Relaxed crystal structures

ZrRhGa5 (P4/mmm), relaxed in r2SCAN:
{"group": "P4/mmm", "cell": {"a": 4.199, "c": 6.677}, "sites": [["Zr", "1a", 0, 0, 0], ["Rh", "1b", 0, 0, 0.5], ["Ga", "1c", 0.5, 0.5, 0], ["Ga", "4i", 0, 0.5, 0.2951]]}

TiSi (Pnma), no spin, relaxed in r2SCAN:
{"group": "Pnma", "cell": {"a": 6.508, "b": 3.631, "c": 4.99}, "sites": [["Ti", "4c", 0.1759, 0.25, 0.1284], ["Si", "4c", 0.044, 0.25, 0.6448]]}
